Relaxed structures from a DFT study of one Sb atom on free-standing monolayer h-BN with a Stone-Wales defect

They can include metastable forms and reference structures, such as a clean host or a free molecule. Learned potentials proposed many of the starting structures, and made any amorphous part.

A slab (B36N36Sb, net moment 1 μB), relaxed in r2SCAN+rVV10:
73
Lattice="14.9964 0 0 -7.4982 12.9873 0 0 0 14" pbc="T T F"
N 6.799 10.289 5.374
B 6.843 8.882 5.51
N 4.289 10.373 5.478
B 5.547 11.03 5.472
N 5.583 8.196 5.557
B 4.327 8.94 5.588
N 8.118 8.229 5.737
B 3.091 11.146 5.741
N 3.083 8.273 5.836
N 5.66 12.434 5.781
N 6.895 6.085 5.938
B 5.628 6.799 5.853
B 8.149 6.797 5.901
B 1.836 9.017 5.939
B 9.326 9.008 5.929
N 1.825 10.458 5.873
B 7.913 11.057 5.864
N 3.163 12.586 5.913
B 11.972 0.26 6.001
N -5.746 10.471 6.016
B 0.579 11.187 6.046
B 9.406 0.324 6.087
N 4.386 6.135 6.108
N 9.405 6.085 6.068
B 10.632 6.836 6.144
B 3.13 6.869 6.11
N -4.412 8.295 6.095
N 0.585 8.327 6.144
N -0.694 10.494 6.141
N 0.614 12.625 6.121
N 9.449 1.762 6.206
B 8.185 2.491 6.247
N 8.179 3.932 6.194
B 9.437 4.64 6.174
B 6.92 4.661 6.155
N -1.928 8.335 6.245
B -3.193 9.061 6.191
B -0.676 9.051 6.177
N -3.241 10.523 6.235
B -1.961 11.219 6.24
B 7.057 12.465 6.202
B 6.851 0.36 6.267
N 12.018 1.707 6.289
N 6.909 1.798 6.322
B 10.733 2.454 6.261
N 10.701 3.909 6.277
N 5.668 3.975 6.343
N -3.108 6.112 6.297
B -1.891 6.886 6.33
B 0.617 6.902 6.342
B -4.532 11.252 6.259
N -1.947 12.66 6.326
B 5.669 2.534 6.436
B 4.43 4.734 6.389
B 11.937 4.65 6.365
N 1.892 6.208 6.402
B 4.289 0.405 6.495
B 13.262 2.443 6.527
N -1.791 3.924 6.538
N -0.632 6.183 6.457
N -4.551 12.721 6.497
N 4.407 1.848 6.615
B -0.595 4.751 6.633
N 0.251 0.598 6.706
N 3.199 4.083 6.703
B 1.942 4.813 6.688
B 1.787 0.637 6.811
N -0.36 1.895 6.779
B 3.235 2.657 6.821
N 0.688 4.142 6.871
N 1.998 2.019 7.045
B 0.77 2.746 6.957
Sb 7.615 12.216 8.626

A slab (B36N36Sb, net moment 1 μB), relaxed in r2SCAN+rVV10:
73
Lattice="14.9964 0 0 -7.4982 12.9873 0 0 0 14" pbc="T T F"
N 5.58 8.187 5.45
B 4.322 8.928 5.501
B 6.84 8.865 5.54
N 4.289 10.37 5.528
N 6.783 10.272 5.63
B 5.625 6.78 5.701
N 8.12 8.218 5.713
N 3.07 8.262 5.673
N 6.895 6.072 5.801
B 8.152 6.782 5.813
B 1.827 9.011 5.821
N 1.816 10.455 5.807
B 5.539 10.967 5.768
B 3.08 11.14 5.762
N 4.378 6.122 5.937
B 6.921 4.652 6.038
N 9.408 6.076 5.987
B 3.121 6.856 5.951
N 0.579 8.325 6.028
B 9.321 8.999 5.951
B 0.57 11.184 5.992
N 3.153 12.572 5.978
B 9.396 0.32 6.088
N 8.181 3.926 6.103
B 9.44 4.631 6.091
B 10.632 6.83 6.09
N -4.414 8.289 6.072
B -0.681 9.049 6.094
N -5.753 10.455 6.113
N -0.7 10.492 6.074
B 7.906 11.028 6.111
N 0.608 12.621 6.089
B 11.933 0.251 6.208
B 6.846 0.357 6.222
N 9.45 1.758 6.189
B 8.185 2.487 6.191
B 10.734 2.452 6.228
N 10.705 3.904 6.206
N 5.668 3.972 6.232
N -3.108 6.11 6.237
B 0.614 6.901 6.234
N -1.931 8.335 6.182
B -3.196 9.06 6.159
N -3.244 10.522 6.207
B -1.966 11.218 6.191
N 12.02 1.704 6.29
N 6.91 1.795 6.264
B 11.943 4.647 6.299
B 4.428 4.731 6.27
N 1.89 6.208 6.281
B -1.893 6.886 6.262
B -4.534 11.254 6.259
N 5.634 12.342 6.295
N -1.949 12.659 6.278
B 4.285 0.408 6.428
N 0.317 0.64 6.391
B 13.294 2.447 6.438
B 5.669 2.534 6.354
N -0.633 6.188 6.375
N -4.552 12.729 6.418
N 4.409 1.853 6.535
N -1.785 3.931 6.462
B 7.135 12.437 6.531
B 1.775 0.68 6.578
N -0.333 1.913 6.58
N 3.206 4.096 6.631
B -0.592 4.759 6.562
B 1.943 4.822 6.613
B 3.24 2.669 6.743
N 0.69 4.161 6.823
N 2.003 2.036 6.935
B 0.772 2.76 6.851
Sb 5.715 12.032 8.55

A slab (B36N36Sb, net moment 1 μB), relaxed in r2SCAN+rVV10:
73
Lattice="14.9964 0 0 -7.4982 12.9873 0 0 0 14" pbc="T T F"
N 6.782 10.265 5.493
B 5.544 11.013 5.641
N 5.573 8.18 5.741
B 6.826 8.868 5.66
N 4.282 10.361 5.666
B 4.318 8.929 5.786
N 8.113 8.216 5.893
B 3.09 11.14 5.934
N 5.667 12.417 5.963
N 6.891 6.076 6.132
B 5.621 6.79 6.065
B 8.144 6.781 6.07
N 3.078 8.268 6.06
B 9.32 8.964 6.125
N 1.823 10.455 6.075
B 7.856 11.048 6.062
N 3.166 12.581 6.096
B 11.979 0.259 6.166
N 9.404 6.078 6.233
B 1.833 9.016 6.157
B 0.578 11.186 6.238
B 9.409 0.321 6.267
B 9.438 4.631 6.345
B 10.634 6.823 6.306
N -4.411 8.286 6.256
N -5.768 10.459 6.29
N -0.697 10.494 6.329
B 7.088 12.508 6.252
N 0.614 12.624 6.306
N 12.024 1.709 6.419
N 9.451 1.759 6.379
B 10.739 2.45 6.414
B 8.187 2.486 6.434
N 8.179 3.927 6.382
N 10.703 3.906 6.434
B 6.919 4.655 6.364
N 4.384 6.135 6.358
B 3.126 6.869 6.361
N -1.933 8.337 6.438
N 0.582 8.329 6.37
B -3.194 9.059 6.37
B -0.678 9.052 6.38
N -3.245 10.523 6.407
B -1.961 11.221 6.417
B 6.851 0.359 6.454
N 6.909 1.796 6.518
B 11.941 4.646 6.532
N -3.108 6.11 6.468
B -1.893 6.886 6.527
B -4.514 11.267 6.464
N -1.95 12.662 6.504
B 5.668 2.533 6.647
N 5.667 3.974 6.576
B 4.429 4.734 6.646
B 0.614 6.906 6.585
N -4.558 12.73 6.627
B 4.285 0.411 6.662
N 0.281 0.625 6.677
B 13.281 2.446 6.651
N -1.79 3.93 6.708
N -0.636 6.189 6.683
N 1.89 6.214 6.67
B 1.752 0.665 6.839
N 4.403 1.849 6.809
N -0.354 1.907 6.86
B -0.599 4.755 6.851
B 3.229 2.656 7.037
N 3.199 4.087 6.974
B 1.937 4.817 6.96
B 0.754 2.747 7.135
N 0.679 4.15 7.127
N 1.987 2.015 7.205
Sb 8.48 10.496 8.507

A slab (B36N36Sb, net moment 1 μB), relaxed in r2SCAN+rVV10:
73
Lattice="14.9964 0 0 -7.4982 12.9873 0 0 0 14" pbc="T T F"
N 6.811 10.266 5.139
B 5.57 11.024 5.265
B 6.857 8.875 5.39
N 4.319 10.371 5.402
B 7.955 11.084 5.415
N 5.699 12.453 5.426
N 5.604 8.204 5.562
N 8.139 8.235 5.579
B 4.353 8.947 5.588
B 3.12 11.156 5.616
B 7.145 12.559 5.605
B 12.01 0.286 5.694
B 9.351 9.023 5.678
N -5.721 10.495 5.653
N 3.197 12.602 5.697
B 8.172 6.808 5.793
N 1.857 10.472 5.782
B 9.437 0.342 5.871
N 6.92 6.102 5.916
N 9.432 6.101 5.91
B 5.652 6.814 5.882
B 10.659 6.855 5.947
N -4.387 8.315 5.865
N 3.115 8.291 5.875
B 1.866 9.035 5.914
B 0.607 11.204 5.893
B -4.508 11.279 5.921
N 0.643 12.644 5.923
N 12.052 1.733 5.951
N 9.477 1.78 5.975
B 10.765 2.472 5.994
N 10.73 3.926 6.047
B 9.464 4.654 6.005
B -3.167 9.08 5.963
N -3.218 10.543 5.968
N -0.668 10.511 5.973
B -1.937 11.237 6.012
B 6.877 0.377 6.063
N 0.315 0.644 6.126
B 8.212 2.505 6.072
N 8.206 3.947 6.065
B 6.946 4.675 6.102
B 11.967 4.668 6.144
N -3.081 6.132 6.099
N 0.613 8.347 6.101
N -1.904 8.354 6.075
B -0.65 9.069 6.05
N -1.923 12.679 6.091
B 4.308 0.422 6.244
N 6.934 1.813 6.153
B 13.307 2.465 6.194
N 4.415 6.158 6.177
B -1.865 6.905 6.173
B 3.158 6.889 6.169
N -4.534 12.744 6.154
B 5.693 2.545 6.316
N -1.763 3.944 6.302
N 5.695 3.989 6.311
B 0.641 6.922 6.313
B 1.787 0.673 6.353
N -0.327 1.912 6.384
N 4.426 1.857 6.447
B 4.456 4.746 6.41
N -0.611 6.202 6.358
N 1.915 6.228 6.436
B -0.575 4.764 6.493
B 0.773 2.74 6.73
B 3.248 2.654 6.691
N 3.22 4.088 6.694
B 1.957 4.82 6.678
N 2.002 2.003 6.801
N 0.695 4.144 6.783
Sb 6.958 10.893 8.861

A slab (B36N36Sb, net moment 1 μB), relaxed in r2SCAN+rVV10:
73
Lattice="14.9964 0 0 -7.4982 12.9873 0 0 0 14" pbc="T T F"
Sb 13.654 0.133 5.178
N 6.781 10.252 7.2
B 5.546 10.985 7.271
B 7.945 11.09 7.339
N 5.665 12.455 7.281
B 7.212 12.61 7.345
B 6.831 8.865 7.482
N 4.3 10.359 7.49
B 11.948 0.289 7.639
N 8.112 8.222 7.64
N -5.745 10.484 7.629
N 5.581 8.198 7.679
B 4.331 8.934 7.696
B 9.325 9.013 7.697
B 3.09 11.139 7.658
N 3.16 12.586 7.696
B 8.144 6.795 7.85
N 1.832 10.455 7.83
B 9.399 0.328 7.875
N 12.022 1.713 7.938
N 9.404 6.084 7.942
N -4.413 8.298 7.878
B 0.578 11.186 7.92
B -4.532 11.263 7.915
N 0.612 12.626 7.937
N 9.445 1.764 7.975
B 10.731 2.457 7.992
B 9.434 4.638 8.028
N 6.893 6.089 7.986
B 5.627 6.8 7.971
B 10.632 6.838 7.964
N 3.091 8.279 7.967
B 1.839 9.018 7.976
B -3.192 9.061 7.968
N -3.243 10.523 7.97
N -0.693 10.492 7.995
B -1.965 11.218 8.023
B 6.845 0.36 8.075
B 8.179 2.489 8.084
N 8.176 3.93 8.092
N 10.701 3.907 8.056
B 11.942 4.646 8.146
B 6.917 4.658 8.147
N -3.107 6.111 8.104
N -1.929 8.334 8.084
N 0.586 8.328 8.14
B -0.677 9.049 8.073
N -1.952 12.66 8.103
N 0.286 0.582 8.188
N 6.903 1.795 8.165
B 13.29 2.435 8.192
N 4.388 6.141 8.246
B -1.891 6.883 8.18
B 3.13 6.871 8.236
N -4.56 12.72 8.173
B 4.276 0.4 8.258
B 5.661 2.525 8.336
N -1.79 3.918 8.298
N 5.666 3.969 8.345
B 0.612 6.899 8.339
B 1.746 0.637 8.392
N -0.357 1.869 8.397
B 4.425 4.723 8.448
N -0.639 6.179 8.366
N 4.395 1.835 8.463
B -0.603 4.737 8.491
N 1.884 6.204 8.469
B 3.213 2.626 8.705
B 0.741 2.706 8.734
N 3.187 4.062 8.708
B 1.924 4.791 8.689
N 1.97 1.976 8.823
N 0.663 4.113 8.776

A slab (B36N36Sb, net moment 1 μB), relaxed in r2SCAN+rVV10:
73
Lattice="14.9964 0 0 -7.4982 12.9873 0 0 0 14" pbc="T T F"
Sb 0.782 0.662 5.331
B 7.108 12.583 7.09
N 6.768 10.253 7.158
B 5.527 11.002 7.248
B 7.936 11.076 7.191
N 5.643 12.428 7.24
B 6.823 8.868 7.431
N 4.287 10.345 7.445
B 11.972 0.259 7.496
N 8.107 8.221 7.545
N -5.741 10.482 7.455
N 5.577 8.196 7.64
B 9.321 9.009 7.558
B 3.085 11.13 7.581
N 3.158 12.577 7.578
B 9.404 0.319 7.73
N 0.32 0.684 7.68
N 12.018 1.72 7.702
B 8.139 6.793 7.741
N -4.415 8.295 7.727
B 4.324 8.93 7.652
B -4.522 11.255 7.714
N 9.443 1.761 7.802
B 10.729 2.454 7.788
N 9.4 6.081 7.8
B 10.627 6.835 7.813
B -3.192 9.054 7.816
N 1.824 10.444 7.751
N -3.24 10.517 7.802
B 0.577 11.178 7.808
N 0.613 12.619 7.802
B 6.851 0.354 7.925
B 13.268 2.448 7.922
B 8.18 2.485 7.928
N 8.173 3.926 7.947
N 10.697 3.906 7.861
B 9.43 4.635 7.867
N -3.112 6.108 7.945
N 6.89 6.086 7.896
B 5.623 6.797 7.908
N 3.084 8.268 7.914
B 1.835 9.01 7.907
N -0.696 10.482 7.873
B -1.961 11.211 7.869
N -4.541 12.72 7.934
N -1.945 12.654 7.94
B 1.801 0.677 8.04
N 6.904 1.791 8.017
B 11.933 4.646 7.961
B 6.915 4.654 8.034
B -1.895 6.875 8.042
N -1.932 8.325 7.951
B -0.679 9.04 7.96
B 4.291 0.397 8.073
N -0.342 1.89 8.081
N -1.794 3.915 8.097
N 0.58 8.317 8.057
B 5.664 2.519 8.201
N 5.665 3.962 8.241
N 4.385 6.132 8.183
N -0.645 6.167 8.246
B 3.125 6.861 8.177
N 4.396 1.828 8.311
B -0.609 4.727 8.346
B 0.607 6.889 8.252
B 4.424 4.714 8.368
N 1.877 6.19 8.402
B 0.741 2.697 8.549
N 1.964 1.956 8.637
B 3.215 2.614 8.575
N 3.184 4.046 8.63
B 1.918 4.777 8.61
N 0.651 4.095 8.669

A slab (B36N36Sb, net moment 1 μB), relaxed in r2SCAN+rVV10:
73
Lattice="14.9964 0 0 -7.4982 12.9873 0 0 0 14" pbc="T T F"
Sb -6.945 12.149 5.189
B 6.972 12.833 7.018
B 8.092 10.896 7.117
N 5.587 12.491 7.326
N 6.826 10.309 7.483
B 5.571 11.061 7.526
B 11.93 0.293 7.703
N -5.665 10.427 7.703
N 3.146 12.597 7.846
N 0.275 0.573 7.93
N 11.998 1.736 7.947
B 6.864 8.936 7.906
N 4.351 10.402 7.874
B -4.47 11.232 7.905
B 3.115 11.156 7.927
B 9.395 0.337 7.98
N 9.435 1.778 8.041
N 8.132 8.247 8.001
B 9.369 8.987 7.953
N 0.616 12.627 8.046
N -4.539 12.704 8.04
B 6.852 0.362 8.12
B 10.72 2.471 8.055
N -4.374 8.283 8.114
B -3.15 9.045 8.126
B 4.372 8.988 8.125
N -3.195 10.504 8.05
N -0.663 10.483 8.146
N 1.859 10.46 8.093
B -1.928 11.208 8.098
B 0.603 11.186 8.092
N -1.936 12.653 8.11
B 4.29 0.393 8.19
B 1.752 0.616 8.184
N 6.902 1.8 8.203
B 13.265 2.431 8.199
B 8.176 2.5 8.165
N 8.176 3.941 8.24
N 10.699 3.917 8.174
B 9.436 4.647 8.206
N 9.415 6.095 8.197
B 8.157 6.815 8.174
B 10.654 6.829 8.193
N -1.894 8.32 8.248
N 5.627 8.263 8.165
B 11.946 4.641 8.269
B 6.923 4.669 8.346
N -3.087 6.103 8.275
N 6.909 6.11 8.308
B 5.655 6.839 8.347
B -1.867 6.869 8.34
N 3.126 8.305 8.33
B -0.644 9.041 8.252
B 1.868 9.028 8.266
N -0.38 1.833 8.364
N 4.394 1.825 8.412
B 5.661 2.525 8.367
N -1.786 3.906 8.367
N 0.613 8.322 8.365
N 5.668 3.967 8.467
N -0.617 6.159 8.505
N 4.409 6.152 8.529
B 0.633 6.887 8.524
B 3.151 6.881 8.52
B -0.593 4.713 8.574
B 4.431 4.718 8.6
N 1.96 1.927 8.698
B 3.206 2.596 8.661
B 0.732 2.657 8.694
N 1.899 6.188 8.654
N 3.186 4.029 8.764
N 0.669 4.065 8.811
B 1.928 4.76 8.778

A slab (B36N36Sb, net moment 1 μB), relaxed in r2SCAN+rVV10:
73
Lattice="14.9964 0 0 -7.4982 12.9873 0 0 0 14" pbc="T T F"
B 3.124 6.856 5.649
N -4.375 8.298 5.648
N -1.876 8.299 5.645
N 0.623 8.299 5.642
N 3.123 8.299 5.643
B -3.126 9.02 5.648
B -0.626 9.02 5.645
B 1.873 9.02 5.644
N -0.626 10.464 5.647
N 1.873 10.463 5.649
B 1.874 0.357 5.732
B 4.373 0.362 5.678
B 6.872 0.362 5.664
B 9.371 0.362 5.677
B 11.87 0.356 5.727
N 4.373 1.806 5.682
N 6.872 1.805 5.667
N 9.371 1.806 5.682
B 3.127 2.528 5.708
B 5.623 2.527 5.672
B 8.121 2.527 5.673
B 10.617 2.528 5.708
N -1.876 3.972 5.714
N 0.625 3.974 5.706
N 3.123 3.97 5.688
N 5.622 3.97 5.669
N 8.122 3.97 5.67
N 10.621 3.97 5.692
B -0.625 4.696 5.702
B 1.876 4.695 5.679
B 4.374 4.692 5.67
B 6.872 4.692 5.665
B 9.37 4.692 5.673
B 11.868 4.695 5.685
N -3.126 6.135 5.657
N -0.626 6.134 5.664
N 1.874 6.135 5.651
N 4.373 6.134 5.655
N 6.872 6.134 5.659
N 9.371 6.134 5.659
B -1.876 6.857 5.656
B 0.624 6.857 5.653
B 5.623 6.856 5.655
B 8.121 6.856 5.657
B 10.62 6.856 5.654
N 5.622 8.298 5.654
N 8.122 8.298 5.657
B 4.373 9.019 5.651
B 6.872 9.02 5.666
B 9.371 9.019 5.656
N -5.624 10.462 5.663
N -3.126 10.463 5.653
N 4.372 10.462 5.657
N 6.872 10.462 5.687
B -4.376 11.184 5.668
B -1.876 11.185 5.655
B 0.624 11.185 5.653
B 3.123 11.183 5.663
B 5.621 11.181 5.688
B 8.123 11.181 5.693
N -6.871 12.623 5.736
N -4.376 12.628 5.685
N -1.876 12.628 5.662
N 0.624 12.628 5.661
N 3.123 12.628 5.682
N 5.618 12.623 5.726
N 1.874 1.806 5.757
N 11.87 1.806 5.755
B 0.647 2.546 5.832
B 13.098 2.545 5.826
B 14.369 0.329 5.883
N -0.626 1.807 5.983
Sb -0.602 1.7 8.358

A slab (B36N36Sb, net moment 1 μB), relaxed in r2SCAN+rVV10:
73
Lattice="14.9964 0 0 -7.4982 12.9873 0 0 0 14" pbc="T T F"
N 1.149 0.253 5.352
B -7.005 12.305 5.928
B 2.029 0.569 6.453
N -4.376 12.671 6.885
B 7.984 11.054 7.007
B -4.43 11.222 7.033
N 1.887 1.865 7.115
B 4.361 0.379 7.164
N 0.617 4.023 7.236
N -5.685 10.466 7.151
N -3.181 10.49 7.192
N 4.371 1.824 7.266
B 0.643 2.594 7.281
B 3.13 2.563 7.273
B -0.646 4.714 7.324
B 1.866 4.723 7.305
N -0.658 6.155 7.321
B -1.909 6.873 7.345
B 0.593 6.871 7.331
N -1.919 8.318 7.314
B -3.169 9.044 7.288
B -0.667 9.034 7.325
N -0.67 10.475 7.332
B -1.919 11.199 7.262
N -1.899 12.64 7.296
B 6.851 0.368 7.407
B 5.617 2.533 7.409
N -1.887 3.976 7.423
N 3.114 3.996 7.383
N -3.151 6.141 7.405
N 1.848 6.155 7.352
B 3.096 6.856 7.444
B 10.596 6.862 7.433
N -4.41 8.309 7.366
N 0.584 8.311 7.351
B 1.833 9.022 7.422
B 9.336 9.026 7.359
B 0.582 11.19 7.416
B 9.352 0.359 7.548
N 6.865 1.809 7.456
B 8.117 2.524 7.538
N 5.611 3.973 7.495
B 4.362 4.698 7.465
B 6.862 4.686 7.55
B 9.365 4.685 7.547
B 11.858 4.695 7.462
N 4.347 6.134 7.505
N 9.356 6.13 7.511
B 8.104 6.847 7.536
N 3.079 8.291 7.47
N 8.095 8.29 7.496
B 4.325 8.99 7.537
N 6.801 10.41 7.514
N 1.827 10.463 7.463
B 3.074 11.174 7.548
N 0.599 12.632 7.458
N 9.37 1.802 7.59
N -0.559 1.91 7.641
B 10.63 2.516 7.631
B 13.139 2.537 7.605
N 8.114 3.966 7.561
N 10.617 3.962 7.557
N 6.854 6.128 7.578
B 5.597 6.839 7.569
N 5.581 8.273 7.605
B 6.83 8.977 7.565
N 4.304 10.423 7.555
N 3.097 12.618 7.601
N 11.89 1.792 7.734
B 5.541 11.119 7.658
B 11.853 0.336 7.764
N 5.534 12.515 7.938
Sb 14.796 0.204 8.648

A slab (B36N36Sb, net moment 1 μB), relaxed in r2SCAN+rVV10:
73
Lattice="14.9964 0 0 -7.4982 12.9873 0 0 0 14" pbc="T T F"
N 1.595 0.176 5.712
Sb 13.836 0.555 5.732
B -6.814 12.285 6.1
B 2.185 0.567 6.964
N -0.654 1.985 7.129
B 8.063 10.993 7.186
N 5.388 12.528 7.22
N 1.907 1.89 7.493
B 0.621 2.587 7.471
N 6.798 10.402 7.528
B 13.1 2.572 7.59
N -5.664 10.44 7.601
B 5.523 11.139 7.552
N -4.35 12.658 7.6
B 11.777 0.334 7.671
N 11.84 1.802 7.671
B -4.408 11.207 7.686
B 10.602 2.523 7.949
B 3.106 2.564 7.926
N -1.907 3.978 7.935
N 0.601 3.981 7.903
B 6.819 9 7.908
B 9.336 9.014 7.898
B 4.361 0.375 7.957
N 4.349 1.821 8.04
N 10.595 3.967 8.042
B -0.653 4.697 7.993
B 11.842 4.694 8.047
N -4.415 8.305 8.043
N 8.082 8.299 7.986
N 4.326 10.449 7.991
N -3.179 10.482 7.971
N 9.35 1.808 8.107
N 3.094 3.986 8.146
B 1.839 4.698 8.107
B 9.345 4.69 8.136
N -3.16 6.138 8.124
N -0.662 6.137 8.148
N 9.34 6.137 8.138
B -1.913 6.862 8.15
B 8.089 6.858 8.127
B 10.587 6.86 8.11
N 5.582 8.296 8.123
B -3.169 9.035 8.058
B 4.33 9.016 8.142
B -1.922 11.194 8.115
B 3.08 11.182 8.105
N 3.074 12.628 8.062
B 6.838 0.369 8.225
B 9.333 0.366 8.16
N 6.845 1.811 8.229
B 5.594 2.534 8.19
B 8.099 2.53 8.19
N 5.594 3.977 8.249
N 8.095 3.973 8.194
B 4.342 4.699 8.247
B 6.844 4.695 8.234
N 1.834 6.137 8.242
N 6.841 6.139 8.214
B 0.585 6.859 8.221
B 5.588 6.857 8.225
N -1.921 8.31 8.162
B -0.669 9.027 8.217
N -0.673 10.471 8.221
N 1.833 10.466 8.245
N -1.909 12.636 8.15
N 4.339 6.14 8.288
B 3.085 6.857 8.28
N 0.58 8.304 8.264
N 3.083 8.301 8.271
B 1.832 9.023 8.266
B 0.581 11.19 8.25
N 0.587 12.633 8.251

A slab (B36N36Sb, net moment 1 μB), relaxed in r2SCAN+rVV10:
73
Lattice="14.9964 0 0 -7.4982 12.9873 0 0 0 14" pbc="T T F"
Sb 5.722 12.578 5.64
N 5.621 12.627 8.017
B 14.393 0.382 8.136
B 5.615 11.153 8.143
B 11.845 0.375 8.176
N 6.872 10.459 8.246
N -6.872 12.628 8.248
B 1.875 0.363 8.296
B 4.372 0.362 8.335
B 6.87 0.362 8.336
B 9.366 0.363 8.303
N -0.626 1.811 8.287
N 1.872 1.805 8.312
N 4.371 1.805 8.337
N 6.87 1.805 8.336
N 9.37 1.804 8.307
N 11.869 1.805 8.259
B 0.624 2.53 8.318
B 3.122 2.527 8.332
B 5.62 2.526 8.339
B 8.119 2.527 8.326
B 10.616 2.529 8.3
B 13.123 2.53 8.284
N -1.878 3.969 8.326
N 0.622 3.971 8.348
N 3.122 3.969 8.348
N 5.621 3.969 8.343
N 8.12 3.969 8.334
N 10.619 3.969 8.327
B -0.627 4.691 8.343
B 4.371 4.691 8.347
B 6.87 4.691 8.339
B 9.369 4.691 8.334
B 11.869 4.691 8.331
N -3.127 6.133 8.345
N 4.371 6.133 8.349
N 6.87 6.133 8.336
N 9.37 6.133 8.34
B 5.62 6.854 8.333
B 8.12 6.854 8.334
B 10.619 6.855 8.342
N -4.378 8.298 8.34
N 5.62 8.297 8.313
N 8.12 8.297 8.323
B -3.128 9.02 8.344
B 1.871 9.018 8.345
B 4.369 9.016 8.321
B 6.871 9.016 8.295
B 9.369 9.019 8.324
N -5.628 10.463 8.31
N -3.128 10.463 8.341
N -0.628 10.463 8.347
N 1.871 10.463 8.329
N 4.367 10.458 8.291
B -4.377 11.185 8.324
B -1.878 11.184 8.343
B 0.621 11.184 8.334
B 3.119 11.179 8.288
B 8.122 11.183 8.262
N -4.376 12.628 8.325
N -1.877 12.627 8.342
N 0.622 12.627 8.33
N 3.12 12.627 8.265
B 1.872 4.691 8.353
N -0.628 6.134 8.356
N 1.871 6.134 8.36
B -1.878 6.855 8.351
B 0.622 6.855 8.358
B 3.121 6.854 8.354
N -1.878 8.298 8.352
N 0.622 8.298 8.357
N 3.12 8.297 8.35
B -0.628 9.02 8.352

A slab (B36N36Sb, net moment 1 μB), relaxed in r2SCAN+rVV10:
73
Lattice="14.9964 0 0 -7.4982 12.9873 0 0 0 14" pbc="T T F"
B 1.871 0.358 5.288
B 4.37 0.358 5.307
B 6.869 0.358 5.313
B 9.369 0.358 5.307
B 11.868 0.358 5.289
B 14.368 0.356 5.272
N -0.629 1.801 5.254
N 1.871 1.801 5.282
N 4.37 1.801 5.306
N 6.87 1.801 5.313
N 9.369 1.801 5.306
N 11.868 1.801 5.285
B 0.623 2.524 5.271
B 3.121 2.523 5.297
B 5.62 2.523 5.311
B 8.119 2.523 5.311
B 10.618 2.523 5.299
B 13.116 2.524 5.272
N -1.879 3.966 5.283
N 0.621 3.966 5.28
N 3.12 3.966 5.301
N 5.62 3.966 5.312
N 8.119 3.966 5.312
N 10.619 3.966 5.302
B -0.629 4.688 5.288
B 1.871 4.688 5.296
B 4.37 4.687 5.309
B 6.87 4.687 5.314
B 9.369 4.687 5.309
B 11.868 4.688 5.298
N -3.128 6.13 5.306
N -0.629 6.13 5.301
N 1.871 6.13 5.305
N 4.37 6.13 5.312
N 6.87 6.13 5.314
N 9.369 6.13 5.312
B -1.879 6.852 5.307
B 0.621 6.852 5.306
B 3.12 6.852 5.31
B 5.62 6.852 5.314
B 8.119 6.852 5.314
B 10.619 6.852 5.311
N -4.378 8.295 5.313
N -1.878 8.295 5.312
N 0.621 8.295 5.312
N 3.12 8.295 5.312
N 5.62 8.295 5.312
N 8.119 8.295 5.313
B -3.128 9.016 5.313
B -0.629 9.016 5.313
B 1.871 9.016 5.312
B 4.37 9.016 5.311
B 6.87 9.016 5.31
B 9.369 9.016 5.312
N -5.628 10.459 5.307
N -3.128 10.459 5.313
N -0.629 10.459 5.315
N 1.871 10.459 5.312
N 4.37 10.459 5.306
N 6.87 10.459 5.302
B -4.378 11.181 5.308
B -1.879 11.181 5.314
B 0.621 11.181 5.313
B 3.12 11.181 5.307
B 5.62 11.18 5.297
B 8.119 11.18 5.298
N -6.877 12.624 5.282
N -4.378 12.624 5.302
N -1.879 12.624 5.313
N 0.621 12.624 5.312
N 3.121 12.624 5.302
N 5.62 12.624 5.282
Sb -0.423 1.737 8.746
